Relaxed surfaces of RbW2O6 (Cmmm)

Miller indices refer to the conventional cell with roughly a = 3.8 Å, b = 18.7 Å, c = 3.8 Å. A slab's termination, or an adsorbate's site, needn't be the most stable one. Unless it was free, the lattice is the bulk crystal's, which may come from another functional.

A (010) slab (24 O, 4 Rb and 8 W atoms), relaxed in r2SCAN with the first 18 atoms held:
36
Lattice="5.3398 0 0 0.0799 5.3392 0 0 0 34.4687" pbc="T T F"
O 0 0 13.474
O 2.71 2.67 13.474
O 2.67 0 13.884
O 0.04 2.67 13.884
W 4.025 1.335 14.01
W 1.395 4.004 14.01
O 4.025 1.335 15.758
O 1.395 4.004 15.758
Rb 1.355 1.335 17.234
Rb 4.065 4.004 17.234
O 4.025 1.335 18.711
O 1.395 4.004 18.711
W 4.025 1.335 20.458
W 1.395 4.004 20.458
O 2.67 0 20.585
O 0.04 2.67 20.585
O 0 0 20.995
O 2.71 2.67 20.995
Rb 2.67 0 8.636
O 0 0 9.434
O 2.71 2.67 9.434
W 0 0 11.178
W 2.71 2.67 11.178
O 1.406 1.283 11.3
O 4.014 4.056 11.3
O 4.065 1.374 11.711
O 1.355 3.965 11.711
O 4.065 1.374 22.758
O 1.355 3.965 22.758
O 1.406 1.283 23.169
O 4.014 4.056 23.169
W 0 0 23.291
W 2.71 2.67 23.291
O 0 0 25.035
O 2.71 2.67 25.035
Rb 2.67 0 25.833

A (010) slab (12 O, 2 Rb and 4 W atoms), relaxed in r2SCAN:
18
Lattice="3.7474 0 0 0 3.804 0 0 0 32.7054" pbc="T T F"
O 0 0 8.09
O 1.874 1.902 8.196
W 1.874 0 8.527
O 1.874 0 10.256
Rb 0 1.902 11.837
O 1.874 0 13.184
W 1.874 0 14.942
O 1.874 1.902 15.042
O 0 0 15.481
O 1.874 0 17.224
O 0 1.902 17.663
W 0 0 17.763
O 0 0 19.521
Rb 1.874 1.902 20.869
O 0 0 22.45
W 0 0 24.179
O 0 1.902 24.51
O 1.874 0 24.616
